Relaxed structures from a DFT study of the Σ41 (910)[001] symmetric tilt grain boundary in fcc Al

They can include metastable forms and reference structures, such as a clean host or a free molecule. Learned potentials proposed many of the starting structures, and made any amorphous part.

One form of the boundary (Al130), relaxed in r2SCAN:
130
Lattice="3.9947 0 0 0 18.0866 0 0 0 29.2061" pbc="T T T"
Al 0.999 0.142 0.081
Al 2.996 16.302 0.215
Al 0.999 14.338 0.363
Al 2.996 12.331 0.557
Al 0.999 10.293 0.782
Al 2.996 8.232 1.078
Al 0.999 6.194 1.394
Al 2.996 4.204 1.736
Al 0.999 2.294 2.007
Al 2.996 0.387 2.171
Al 2.996 14.555 2.345
Al 0.999 16.529 2.26
Al 0.999 12.532 2.48
Al 2.996 10.488 2.683
Al 0.999 8.473 2.962
Al 2.996 6.403 3.317
Al 0.999 4.415 3.831
Al 2.996 2.553 4.176
Al 0.999 0.605 4.267
Al 0.999 14.725 4.335
Al 2.996 16.708 4.304
Al 2.996 12.743 4.379
Al 0.999 10.678 4.556
Al 2.996 8.669 4.905
Al 0.999 6.755 5.086
Al 2.996 4.822 6.113
Al 2.996 0.708 6.338
Al 2.996 10.886 6.331
Al 0.999 12.818 6.333
Al 2.996 14.786 6.336
Al 0.999 16.776 6.337
Al 0.999 2.775 6.353
Al 0.999 6.643 7.577
Al 2.996 8.602 7.691
Al 0.999 10.648 8.091
Al 2.996 12.725 8.285
Al 0.999 14.709 8.335
Al 0.999 0.584 8.415
Al 2.996 16.691 8.371
Al 2.996 2.538 8.489
Al 0.999 4.372 8.875
Al 2.996 6.381 9.359
Al 0.999 8.436 9.666
Al 2.996 10.447 9.956
Al 0.999 12.5 10.18
Al 2.996 14.527 10.328
Al 0.999 16.502 10.417
Al 2.996 0.358 10.509
Al 0.999 2.255 10.689
Al 2.996 4.173 10.934
Al 0.999 6.168 11.281
Al 2.996 8.205 11.571
Al 0.999 10.257 11.861
Al 2.996 12.296 12.102
Al 0.999 14.304 12.306
Al 2.996 16.269 12.463
Al 0.999 0.108 12.6
Al 2.996 2.025 12.76
Al 0.999 3.968 12.972
Al 2.996 5.958 13.211
Al 0.999 8 13.476
Al 2.996 10.058 13.777
Al 0.999 12.097 14.052
Al 2.996 14.087 14.305
Al 0.999 16.03 14.521
Al 2.996 17.945 14.684
Al 0.999 1.784 14.818
Al 2.996 3.749 14.966
Al 0.999 5.756 15.16
Al 2.996 7.794 15.385
Al 0.999 9.854 15.681
Al 2.996 11.893 15.997
Al 0.999 13.883 16.339
Al 2.996 15.793 16.61
Al 0.999 17.699 16.774
Al 2.996 1.558 16.863
Al 0.999 3.532 16.948
Al 2.996 5.555 17.083
Al 0.999 7.599 17.286
Al 2.996 9.613 17.565
Al 0.999 11.683 17.92
Al 2.996 13.672 18.434
Al 0.999 15.533 18.779
Al 0.999 1.378 18.907
Al 2.996 3.362 18.938
Al 2.996 17.482 18.87
Al 0.999 5.344 18.982
Al 2.996 7.408 19.159
Al 0.999 9.418 19.508
Al 2.996 11.331 19.689
Al 0.999 13.264 20.716
Al 2.996 1.311 20.94
Al 0.999 3.301 20.939
Al 2.996 5.269 20.936
Al 0.999 7.2 20.934
Al 0.999 17.379 20.941
Al 2.996 15.311 20.956
Al 2.996 11.443 22.18
Al 0.999 9.485 22.294
Al 2.996 7.439 22.694
Al 2.996 3.378 22.938
Al 0.999 5.362 22.888
Al 0.999 1.396 22.974
Al 2.996 17.503 23.018
Al 0.999 15.549 23.092
Al 2.996 13.715 23.479
Al 0.999 11.706 23.962
Al 2.996 9.651 24.269
Al 0.999 7.639 24.559
Al 2.996 5.587 24.783
Al 0.999 3.56 24.931
Al 2.996 1.585 25.02
Al 0.999 17.729 25.112
Al 2.996 15.832 25.292
Al 0.999 13.914 25.537
Al 2.996 11.919 25.884
Al 0.999 9.881 26.174
Al 2.996 7.829 26.464
Al 0.999 5.79 26.705
Al 2.996 3.783 26.909
Al 0.999 1.818 27.066
Al 2.996 17.979 27.203
Al 0.999 16.062 27.363
Al 2.996 14.119 27.575
Al 0.999 12.128 27.814
Al 2.996 10.086 28.079
Al 0.999 8.029 28.38
Al 2.996 5.99 28.655
Al 0.999 3.999 28.908
Al 2.996 2.057 29.124

One form of the boundary (Al128), relaxed in r2SCAN:
128
Lattice="3.9947 0 0 0 18.0866 0 0 0 28.8086" pbc="T T T"
Al 0.999 11.898 0.104
Al 2.996 9.881 0.49
Al 0.999 7.827 0.864
Al 2.996 5.784 1.154
Al 0.999 3.781 1.349
Al 2.996 1.811 1.482
Al 0.999 17.946 1.572
Al 2.996 16.004 1.678
Al 0.999 14.06 1.852
Al 2.996 12.084 2.106
Al 0.999 10.062 2.425
Al 2.996 8.011 2.79
Al 0.999 5.991 3.104
Al 2.996 4.016 3.361
Al 0.999 2.069 3.531
Al 2.996 0.126 3.637
Al 0.999 16.259 3.726
Al 2.996 14.287 3.859
Al 0.999 12.282 4.066
Al 2.996 10.247 4.353
Al 0.999 8.198 4.715
Al 2.996 6.179 5.119
Al 0.999 4.237 5.407
Al 2.996 2.329 5.615
Al 0.999 0.374 5.697
Al 0.999 14.52 5.827
Al 2.996 16.494 5.755
Al 2.996 12.493 5.983
Al 0.999 10.455 6.237
Al 2.996 8.386 6.65
Al 0.999 6.371 7.15
Al 2.996 4.53 7.62
Al 0.999 2.562 7.712
Al 2.996 0.568 7.759
Al 2.996 14.701 7.812
Al 0.999 16.674 7.783
Al 0.999 12.737 7.86
Al 2.996 10.645 8.08
Al 0.999 8.583 8.541
Al 0.999 0.658 9.805
Al 2.996 2.694 9.805
Al 0.999 4.783 9.774
Al 0.999 10.925 9.802
Al 2.996 12.827 9.805
Al 0.999 14.776 9.807
Al 2.996 16.744 9.805
Al 2.996 6.821 10.22
Al 0.999 8.677 11.154
Al 2.996 10.686 11.551
Al 0.999 12.746 11.754
Al 2.996 14.71 11.801
Al 0.999 16.681 11.828
Al 2.996 0.575 11.851
Al 0.999 2.569 11.893
Al 2.996 4.516 12.014
Al 0.999 6.378 12.435
Al 2.996 8.39 12.97
Al 0.999 10.48 13.399
Al 2.996 12.515 13.637
Al 0.999 14.536 13.784
Al 0.999 0.385 13.912
Al 2.996 16.508 13.854
Al 2.996 2.338 13.998
Al 0.999 4.253 14.187
Al 2.996 6.189 14.508
Al 0.999 8.205 14.894
Al 2.996 10.26 15.268
Al 0.999 12.303 15.558
Al 2.996 14.306 15.754
Al 0.999 16.276 15.887
Al 2.996 0.14 15.976
Al 0.999 2.082 16.082
Al 2.996 4.026 16.257
Al 0.999 6.002 16.511
Al 2.996 8.025 16.83
Al 0.999 10.076 17.194
Al 2.996 12.095 17.508
Al 0.999 14.071 17.765
Al 2.996 16.017 17.935
Al 0.999 17.96 18.041
Al 2.996 1.827 18.13
Al 0.999 3.8 18.263
Al 2.996 5.804 18.47
Al 0.999 7.839 18.757
Al 2.996 9.888 19.119
Al 0.999 11.907 19.524
Al 2.996 13.85 19.811
Al 0.999 15.758 20.02
Al 2.996 17.713 20.101
Al 0.999 1.593 20.159
Al 2.996 3.566 20.232
Al 0.999 5.594 20.388
Al 2.996 7.631 20.641
Al 0.999 9.701 21.055
Al 2.996 11.716 21.554
Al 0.999 13.556 22.024
Al 2.996 15.525 22.116
Al 2.996 1.413 22.188
Al 0.999 3.386 22.216
Al 0.999 17.519 22.163
Al 2.996 5.35 22.265
Al 0.999 7.442 22.485
Al 2.996 9.504 22.945
Al 0.999 1.343 24.21
Al 2.996 3.311 24.211
Al 0.999 5.259 24.209
Al 2.996 7.161 24.206
Al 2.996 13.303 24.178
Al 0.999 15.393 24.209
Al 2.996 17.429 24.209
Al 0.999 11.265 24.624
Al 2.996 9.409 25.559
Al 0.999 7.401 25.956
Al 2.996 1.405 26.233
Al 0.999 3.377 26.205
Al 2.996 5.341 26.158
Al 2.996 15.518 26.297
Al 0.999 17.511 26.255
Al 0.999 13.571 26.419
Al 2.996 11.709 26.84
Al 0.999 9.697 27.375
Al 2.996 7.607 27.803
Al 0.999 5.572 28.042
Al 2.996 3.551 28.188
Al 0.999 1.578 28.258
Al 2.996 17.701 28.316
Al 0.999 15.749 28.402
Al 2.996 13.834 28.591

One form of the boundary (Al132), relaxed in r2SCAN:
132
Lattice="3.9947 0 0 0 18.0866 0 0 0 29.7398" pbc="T T T"
Al 0.999 9.222 0.226
Al 2.996 7.272 0.431
Al 0.999 5.294 0.574
Al 2.996 3.284 0.69
Al 0.999 1.279 0.833
Al 2.996 17.359 1.066
Al 0.999 15.346 1.344
Al 2.996 13.344 1.674
Al 0.999 11.374 1.992
Al 2.996 9.435 2.27
Al 0.999 7.495 2.449
Al 2.996 5.522 2.573
Al 0.999 3.52 2.666
Al 2.996 1.501 2.795
Al 0.999 17.577 2.999
Al 2.996 15.562 3.292
Al 0.999 13.562 3.657
Al 2.996 11.594 4.025
Al 0.999 9.653 4.342
Al 2.996 7.71 4.505
Al 2.996 3.711 4.631
Al 0.999 5.727 4.571
Al 0.999 1.7 4.718
Al 2.996 17.783 4.92
Al 0.999 15.816 5.205
Al 2.996 13.854 5.621
Al 0.999 11.858 6.047
Al 2.996 9.874 6.471
Al 2.996 1.819 6.643
Al 0.999 3.851 6.571
Al 2.996 5.859 6.582
Al 0.999 7.899 6.586
Al 0.999 17.968 6.83
Al 2.996 16.22 7.237
Al 0.999 14.331 7.487
Al 2.996 12.209 7.987
Al 0.999 1.849 8.485
Al 2.996 3.802 8.532
Al 0.999 5.828 8.576
Al 2.996 7.904 8.617
Al 0.999 10.109 8.697
Al 2.996 15.102 9.611
Al 0.999 17.304 9.565
Al 0.999 13.061 9.693
Al 2.996 1.38 10.186
Al 0.999 3.564 10.479
Al 2.996 5.564 10.587
Al 0.999 7.528 10.715
Al 2.996 9.406 10.896
Al 0.999 11.149 11.388
Al 2.996 13.127 11.547
Al 0.999 15.19 11.576
Al 2.996 17.171 11.674
Al 0.999 1.144 12.041
Al 2.996 3.215 12.345
Al 0.999 5.262 12.595
Al 2.996 7.203 12.795
Al 0.999 9.063 13.08
Al 2.996 11.001 13.309
Al 0.999 13.004 13.49
Al 2.996 15.01 13.575
Al 0.999 17.008 13.72
Al 2.996 0.928 13.974
Al 0.999 2.961 14.263
Al 2.996 4.974 14.558
Al 0.999 6.931 14.843
Al 2.996 8.865 15.096
Al 0.999 10.815 15.301
Al 2.996 12.793 15.444
Al 0.999 14.802 15.56
Al 2.996 16.807 15.703
Al 0.999 0.728 15.936
Al 2.996 2.741 16.214
Al 0.999 4.743 16.544
Al 2.996 6.712 16.861
Al 0.999 8.651 17.14
Al 2.996 10.592 17.319
Al 0.999 12.565 17.443
Al 2.996 14.567 17.536
Al 0.999 16.586 17.665
Al 2.996 0.51 17.869
Al 0.999 2.524 18.161
Al 2.996 4.525 18.527
Al 0.999 6.493 18.895
Al 2.996 8.433 19.212
Al 0.999 10.377 19.375
Al 2.996 12.359 19.441
Al 0.999 14.376 19.5
Al 2.996 16.386 19.588
Al 0.999 0.303 19.79
Al 2.996 2.271 20.074
Al 0.999 4.233 20.491
Al 2.996 6.228 20.917
Al 0.999 8.213 21.341
Al 2.996 14.236 21.441
Al 2.996 10.188 21.456
Al 0.999 12.228 21.452
Al 0.999 16.267 21.513
Al 2.996 0.119 21.7
Al 0.999 1.866 22.107
Al 2.996 3.756 22.357
Al 0.999 5.877 22.857
Al 2.996 12.259 23.446
Al 0.999 14.284 23.402
Al 2.996 16.238 23.355
Al 0.999 10.183 23.487
Al 2.996 7.978 23.567
Al 2.996 0.782 24.435
Al 0.999 2.985 24.48
Al 2.996 5.026 24.563
Al 0.999 16.707 25.056
Al 2.996 14.522 25.349
Al 0.999 12.522 25.457
Al 2.996 10.558 25.585
Al 0.999 8.68 25.766
Al 2.996 6.938 26.257
Al 2.996 2.897 26.446
Al 0.999 4.96 26.417
Al 0.999 0.916 26.544
Al 2.996 16.943 26.91
Al 0.999 14.871 27.215
Al 2.996 12.824 27.465
Al 0.999 10.883 27.665
Al 2.996 9.023 27.95
Al 0.999 7.086 28.178
Al 0.999 3.077 28.445
Al 2.996 5.083 28.36
Al 2.996 1.079 28.59
Al 0.999 17.158 28.844
Al 2.996 15.126 29.133
Al 0.999 13.112 29.428
Al 2.996 11.156 29.713

The cleaved cell (Al128), relaxed in r2SCAN with forces of up to 0.17 eV/Å left:
128
Lattice="3.9947 0 0 0 18.0866 0 0 0 41.8086" pbc="T T F"
Al 0.999 11.037 6.89
Al 2.996 12.927 7.001
Al 0.999 14.908 7.209
Al 2.996 16.867 7.421
Al 0.999 0.767 7.605
Al 2.996 2.746 7.785
Al 0.999 4.729 7.984
Al 2.996 6.719 8.203
Al 0.999 8.729 8.377
Al 2.996 10.73 8.772
Al 0.999 12.735 9.036
Al 2.996 14.687 9.226
Al 0.999 16.657 9.424
Al 2.996 0.548 9.608
Al 0.999 2.529 9.79
Al 2.996 4.515 9.981
Al 0.999 6.505 10.185
Al 2.996 8.486 10.399
Al 0.999 10.475 10.713
Al 2.996 12.466 10.994
Al 0.999 14.453 11.227
Al 2.996 16.426 11.425
Al 0.999 0.317 11.605
Al 2.996 2.3 11.783
Al 0.999 4.293 11.964
Al 2.996 6.28 12.178
Al 0.999 8.272 12.418
Al 2.996 10.268 12.702
Al 0.999 12.255 12.981
Al 2.996 14.233 13.235
Al 0.999 16.194 13.444
Al 2.996 0.068 13.621
Al 0.999 2.048 13.789
Al 2.996 4.053 13.961
Al 0.999 6.059 14.156
Al 2.996 8.073 14.393
Al 0.999 10.086 14.693
Al 2.996 12.07 14.99
Al 0.999 14.027 15.253
Al 2.996 15.964 15.462
Al 0.999 17.917 15.618
Al 2.996 1.806 15.74
Al 0.999 3.809 15.887
Al 2.996 5.832 16.068
Al 0.999 7.869 16.313
Al 2.996 9.898 16.648
Al 0.999 11.884 17.006
Al 2.996 13.813 17.338
Al 0.999 15.721 17.55
Al 0.999 1.57 17.742
Al 2.996 17.676 17.666
Al 2.996 3.567 17.825
Al 0.999 5.603 17.972
Al 2.996 7.638 18.199
Al 0.999 9.715 18.596
Al 2.996 11.715 19.111
Al 0.999 13.577 19.53
Al 2.996 1.406 19.744
Al 2.996 15.505 19.661
Al 0.999 17.496 19.712
Al 0.999 3.388 19.779
Al 2.996 5.36 19.828
Al 0.999 7.433 20.036
Al 2.996 9.43 20.426
Al 0.999 11.284 21.247
Al 0.999 1.336 21.744
Al 2.996 3.313 21.747
Al 0.999 15.383 21.744
Al 2.996 17.415 21.748
Al 0.999 5.267 21.753
Al 2.996 7.174 21.763
Al 2.996 13.298 21.757
Al 2.996 9.501 23.048
Al 0.999 7.449 23.471
Al 0.999 3.38 23.723
Al 2.996 5.347 23.684
Al 2.996 1.399 23.756
Al 2.996 15.493 23.836
Al 0.999 17.494 23.791
Al 0.999 13.522 23.936
Al 2.996 11.693 24.457
Al 0.999 9.696 24.931
Al 2.996 7.635 25.31
Al 0.999 5.602 25.551
Al 2.996 3.564 25.693
Al 0.999 1.573 25.77
Al 2.996 17.683 25.847
Al 0.999 15.724 25.95
Al 2.996 13.822 26.179
Al 0.999 11.886 26.48
Al 2.996 9.884 26.859
Al 0.999 7.847 27.182
Al 2.996 5.819 27.443
Al 0.999 3.799 27.619
Al 2.996 1.793 27.749
Al 0.999 17.904 27.861
Al 2.996 15.959 28.016
Al 0.999 14.019 28.236
Al 2.996 12.065 28.523
Al 0.999 10.072 28.826
Al 2.996 8.046 29.138
Al 0.999 6.038 29.4
Al 2.996 4.039 29.604
Al 0.999 2.05 29.769
Al 2.996 0.064 29.917
Al 0.999 16.185 30.078
Al 2.996 14.226 30.283
Al 0.999 12.264 30.522
Al 2.996 10.269 30.797
Al 0.999 8.257 31.097
Al 2.996 6.266 31.4
Al 0.999 4.276 31.589
Al 2.996 2.281 31.754
Al 0.999 0.29 31.919
Al 2.996 16.399 32.095
Al 0.999 14.438 32.299
Al 2.996 12.483 32.53
Al 0.999 10.53 32.747
Al 2.996 8.523 33.027
Al 0.999 6.515 33.418
Al 2.996 4.482 33.575
Al 0.999 2.485 33.756
Al 2.996 0.498 33.924
Al 0.999 16.615 34.108
Al 2.996 14.658 34.315
Al 0.999 12.703 34.553
Al 2.996 10.723 34.8
Al 0.999 8.84 34.919

The cleaved cell (Al128), relaxed in r2SCAN with forces of up to 0.17 eV/Å left:
128
Lattice="3.9947 0 0 0 18.0866 0 0 0 41.8086" pbc="T T F"
Al 0.999 14.953 6.295
Al 2.996 16.845 6.393
Al 0.999 0.761 6.585
Al 2.996 2.735 6.784
Al 0.999 4.724 6.989
Al 2.996 6.715 7.215
Al 0.999 8.709 7.434
Al 2.996 10.693 7.651
Al 0.999 12.678 7.822
Al 2.996 14.656 8.189
Al 0.999 16.661 8.429
Al 2.996 0.541 8.598
Al 0.999 2.516 8.789
Al 2.996 4.498 8.987
Al 0.999 6.491 9.199
Al 2.996 8.49 9.419
Al 0.999 10.481 9.644
Al 2.996 12.448 9.863
Al 0.999 14.406 10.152
Al 2.996 16.389 10.398
Al 0.999 0.294 10.595
Al 2.996 2.277 10.782
Al 0.999 4.273 10.97
Al 2.996 6.275 11.177
Al 0.999 8.281 11.397
Al 2.996 10.268 11.65
Al 0.999 12.239 11.907
Al 2.996 14.197 12.174
Al 0.999 16.161 12.402
Al 2.996 0.049 12.595
Al 0.999 2.034 12.773
Al 2.996 4.044 12.948
Al 0.999 6.057 13.15
Al 2.996 8.071 13.384
Al 0.999 10.081 13.656
Al 2.996 12.06 13.948
Al 0.999 14.011 14.223
Al 2.996 15.946 14.442
Al 0.999 17.896 14.597
Al 2.996 1.784 14.731
Al 0.999 3.801 14.874
Al 2.996 5.828 15.048
Al 0.999 7.863 15.292
Al 2.996 9.889 15.615
Al 0.999 11.883 15.981
Al 2.996 13.808 16.319
Al 0.999 15.716 16.533
Al 2.996 17.671 16.638
Al 0.999 1.556 16.724
Al 2.996 3.56 16.803
Al 0.999 5.599 16.949
Al 2.996 7.635 17.172
Al 0.999 9.705 17.56
Al 2.996 11.709 18.088
Al 0.999 13.559 18.517
Al 2.996 1.4 18.727
Al 2.996 15.496 18.655
Al 0.999 17.495 18.696
Al 0.999 3.387 18.757
Al 2.996 5.358 18.802
Al 0.999 7.435 19.012
Al 2.996 9.433 19.397
Al 0.999 11.275 20.281
Al 0.999 1.346 20.722
Al 2.996 3.326 20.724
Al 0.999 5.276 20.723
Al 2.996 7.179 20.73
Al 2.996 13.296 20.736
Al 0.999 15.382 20.721
Al 2.996 17.419 20.724
Al 2.996 9.514 22.01
Al 0.999 7.463 22.443
Al 2.996 1.416 22.734
Al 0.999 3.401 22.699
Al 2.996 5.365 22.655
Al 2.996 15.509 22.822
Al 0.999 17.506 22.768
Al 0.999 13.54 22.906
Al 2.996 11.707 23.409
Al 0.999 9.708 23.888
Al 2.996 7.656 24.28
Al 0.999 5.62 24.52
Al 0.999 1.585 24.741
Al 2.996 3.579 24.662
Al 2.996 17.694 24.826
Al 0.999 15.735 24.925
Al 2.996 13.834 25.146
Al 0.999 11.901 25.439
Al 2.996 9.901 25.824
Al 0.999 7.87 26.155
Al 2.996 5.842 26.411
Al 0.999 3.818 26.587
Al 2.996 1.809 26.723
Al 0.999 17.918 26.84
Al 2.996 15.972 26.991
Al 0.999 14.039 27.204
Al 2.996 12.094 27.474
Al 0.999 10.095 27.778
Al 2.996 8.055 28.109
Al 0.999 6.048 28.357
Al 2.996 4.045 28.554
Al 0.999 2.057 28.734
Al 2.996 0.076 28.888
Al 0.999 16.21 29.043
Al 2.996 14.271 29.246
Al 0.999 12.304 29.463
Al 2.996 10.289 29.733
Al 0.999 8.261 30.041
Al 2.996 6.267 30.356
Al 0.999 4.277 30.543
Al 2.996 2.286 30.716
Al 0.999 0.305 30.89
Al 2.996 16.418 31.079
Al 0.999 14.482 31.283
Al 2.996 12.519 31.444
Al 0.999 10.541 31.645
Al 2.996 8.517 31.976
Al 0.999 6.509 32.365
Al 2.996 4.486 32.52
Al 0.999 2.49 32.712
Al 2.996 0.52 32.901
Al 0.999 16.645 33.093
Al 0.999 12.729 33.399
Al 2.996 14.709 33.362
Al 2.996 10.71 33.594
Al 0.999 8.822 33.864
Al 2.996 12.775 35.353
Al 0.999 10.987 35.514

The cleaved cell (Al128), relaxed in r2SCAN under constraints:
128
Lattice="3.9947 0 0 0 18.0866 0 0 0 41.8086" pbc="T T F"
Al 0.999 11.046 6.898
Al 2.996 12.926 7.009
Al 0.999 14.894 7.204
Al 2.996 16.85 7.399
Al 0.999 0.746 7.565
Al 2.996 2.741 7.737
Al 0.999 4.735 7.941
Al 2.996 6.729 8.176
Al 0.999 8.743 8.383
Al 2.996 10.738 8.787
Al 0.999 12.735 9.052
Al 2.996 14.68 9.228
Al 0.999 16.647 9.406
Al 2.996 0.538 9.566
Al 0.999 2.525 9.736
Al 2.996 4.515 9.93
Al 0.999 6.509 10.153
Al 2.996 8.495 10.399
Al 0.999 10.483 10.737
Al 2.996 12.468 11.023
Al 0.999 14.448 11.24
Al 2.996 16.419 11.409
Al 0.999 0.313 11.561
Al 2.996 2.298 11.724
Al 0.999 4.29 11.906
Al 2.996 6.273 12.132
Al 0.999 8.272 12.409
Al 2.996 10.269 12.732
Al 0.999 12.261 13.026
Al 2.996 14.242 13.258
Al 0.999 16.2 13.434
Al 2.996 0.077 13.57
Al 0.999 2.053 13.712
Al 2.996 4.048 13.885
Al 0.999 6.042 14.103
Al 2.996 8.025 14.368
Al 0.999 10.076 14.733
Al 2.996 12.095 15.046
Al 0.999 14.071 15.303
Al 2.996 16.017 15.474
Al 0.999 17.96 15.579
Al 2.996 1.827 15.668
Al 0.999 3.8 15.801
Al 2.996 5.804 16.008
Al 0.999 7.839 16.295
Al 2.996 9.888 16.657
Al 0.999 11.907 17.062
Al 2.996 13.85 17.35
Al 0.999 15.758 17.558
Al 2.996 17.713 17.64
Al 0.999 1.593 17.697
Al 2.996 3.566 17.77
Al 0.999 5.594 17.926
Al 2.996 7.631 18.18
Al 0.999 9.701 18.593
Al 2.996 11.716 19.092
Al 0.999 13.556 19.562
Al 2.996 1.413 19.726
Al 2.996 15.525 19.654
Al 0.999 17.519 19.701
Al 0.999 3.386 19.754
Al 2.996 5.35 19.803
Al 0.999 7.442 20.023
Al 2.996 9.504 20.484
Al 0.999 1.343 21.748
Al 2.996 3.311 21.749
Al 0.999 5.259 21.747
Al 2.996 7.161 21.744
Al 2.996 13.303 21.716
Al 0.999 15.393 21.748
Al 2.996 17.429 21.748
Al 0.999 11.265 22.163
Al 2.996 9.409 23.097
Al 0.999 7.401 23.494
Al 0.999 3.377 23.743
Al 2.996 5.341 23.696
Al 2.996 1.405 23.771
Al 2.996 15.518 23.835
Al 0.999 17.511 23.793
Al 0.999 13.571 23.957
Al 2.996 11.709 24.378
Al 0.999 9.697 24.913
Al 2.996 7.607 25.341
Al 0.999 5.572 25.58
Al 2.996 3.551 25.726
Al 0.999 1.578 25.796
Al 0.999 15.749 25.94
Al 2.996 17.701 25.854
Al 2.996 13.834 26.129
Al 0.999 11.898 26.451
Al 2.996 9.881 26.837
Al 0.999 7.827 27.211
Al 2.996 5.784 27.501
Al 0.999 3.781 27.696
Al 2.996 1.811 27.829
Al 0.999 17.946 27.918
Al 2.996 16.004 28.024
Al 0.999 14.06 28.199
Al 2.996 12.084 28.453
Al 0.999 10.062 28.772
Al 2.996 8.04 29.142
Al 0.999 6.036 29.435
Al 2.996 4.04 29.665
Al 0.999 2.055 29.835
Al 2.996 0.068 29.96
Al 0.999 16.192 30.085
Al 2.996 14.23 30.248
Al 0.999 12.265 30.47
Al 2.996 10.278 30.757
Al 0.999 8.269 31.093
Al 2.996 6.276 31.43
Al 0.999 4.284 31.645
Al 2.996 2.285 31.816
Al 0.999 0.285 31.962
Al 2.996 16.395 32.108
Al 0.999 14.435 32.277
Al 2.996 12.485 32.492
Al 0.999 10.541 32.719
Al 2.996 8.541 33.023
Al 0.999 6.532 33.441
Al 2.996 4.495 33.621
Al 0.999 2.485 33.806
Al 2.996 0.483 33.961
Al 0.999 16.595 34.121
Al 2.996 14.643 34.299
Al 0.999 12.707 34.521
Al 2.996 10.74 34.774
Al 0.999 8.869 34.91

The cleaved cell (Al128), relaxed in r2SCAN under constraints:
128
Lattice="3.9947 0 0 0 18.0866 0 0 0 41.8086" pbc="T T F"
Al 0.999 14.935 6.298
Al 2.996 16.826 6.379
Al 0.999 0.745 6.548
Al 2.996 2.739 6.732
Al 0.999 4.743 6.937
Al 2.996 6.741 7.187
Al 0.999 8.746 7.439
Al 2.996 10.716 7.678
Al 0.999 12.684 7.859
Al 2.996 14.651 8.202
Al 0.999 16.654 8.418
Al 2.996 0.537 8.555
Al 0.999 2.522 8.728
Al 2.996 4.51 8.929
Al 0.999 6.507 9.162
Al 2.996 8.511 9.421
Al 0.999 10.498 9.683
Al 2.996 12.457 9.913
Al 0.999 14.406 10.182
Al 2.996 16.39 10.391
Al 0.999 0.298 10.553
Al 2.996 2.285 10.719
Al 0.999 4.28 10.906
Al 2.996 6.275 11.125
Al 0.999 8.291 11.391
Al 2.996 10.278 11.696
Al 0.999 12.252 11.973
Al 2.996 14.213 12.214
Al 0.999 16.178 12.401
Al 2.996 0.069 12.544
Al 0.999 2.049 12.691
Al 2.996 4.05 12.865
Al 0.999 6.047 13.095
Al 2.996 8.025 13.352
Al 0.999 10.076 13.717
Al 2.996 12.095 14.031
Al 0.999 14.071 14.287
Al 2.996 16.017 14.458
Al 0.999 17.96 14.563
Al 2.996 1.827 14.652
Al 0.999 3.8 14.786
Al 2.996 5.804 14.993
Al 0.999 7.839 15.28
Al 2.996 9.888 15.641
Al 0.999 11.907 16.046
Al 2.996 13.85 16.334
Al 0.999 15.758 16.542
Al 2.996 17.713 16.624
Al 0.999 1.593 16.682
Al 2.996 3.566 16.754
Al 0.999 5.594 16.91
Al 2.996 7.631 17.164
Al 0.999 9.701 17.577
Al 2.996 11.716 18.076
Al 0.999 13.556 18.547
Al 2.996 15.525 18.638
Al 2.996 1.413 18.71
Al 0.999 3.386 18.738
Al 0.999 17.519 18.686
Al 2.996 5.35 18.787
Al 0.999 7.442 19.007
Al 2.996 9.504 19.468
Al 0.999 1.343 20.732
Al 2.996 3.311 20.733
Al 0.999 5.259 20.732
Al 2.996 7.161 20.728
Al 2.996 13.303 20.7
Al 0.999 15.393 20.732
Al 2.996 17.429 20.732
Al 0.999 11.265 21.147
Al 2.996 9.409 22.081
Al 0.999 7.401 22.478
Al 0.999 3.377 22.727
Al 2.996 5.341 22.681
Al 2.996 1.405 22.755
Al 2.996 15.518 22.82
Al 0.999 17.511 22.778
Al 0.999 13.571 22.941
Al 2.996 11.709 23.362
Al 0.999 9.697 23.897
Al 2.996 7.607 24.325
Al 0.999 5.572 24.564
Al 2.996 3.551 24.71
Al 0.999 1.578 24.781
Al 2.996 17.701 24.839
Al 0.999 15.749 24.924
Al 2.996 13.834 25.114
Al 0.999 11.898 25.435
Al 2.996 9.881 25.821
Al 0.999 7.827 26.195
Al 2.996 5.784 26.485
Al 0.999 3.781 26.68
Al 2.996 1.811 26.813
Al 0.999 17.946 26.903
Al 2.996 16.004 27.009
Al 0.999 14.06 27.183
Al 2.996 12.084 27.437
Al 0.999 10.062 27.756
Al 2.996 8.027 28.132
Al 0.999 6.022 28.411
Al 2.996 4.025 28.631
Al 0.999 2.041 28.81
Al 2.996 0.066 28.939
Al 0.999 16.202 29.061
Al 2.996 14.26 29.229
Al 0.999 12.29 29.435
Al 2.996 10.28 29.718
Al 0.999 8.25 30.06
Al 2.996 6.253 30.406
Al 0.999 4.263 30.613
Al 2.996 2.269 30.789
Al 0.999 0.283 30.944
Al 2.996 16.398 31.104
Al 0.999 14.464 31.279
Al 2.996 12.504 31.43
Al 0.999 10.532 31.641
Al 2.996 8.509 31.995
Al 0.999 6.499 32.408
Al 2.996 4.476 32.579
Al 0.999 2.471 32.773
Al 2.996 0.487 32.949
Al 0.999 16.614 33.12
Al 0.999 12.717 33.389
Al 2.996 14.685 33.362
Al 2.996 10.708 33.587
Al 0.999 8.822 33.875
Al 2.996 12.769 35.35
Al 0.999 10.983 35.511
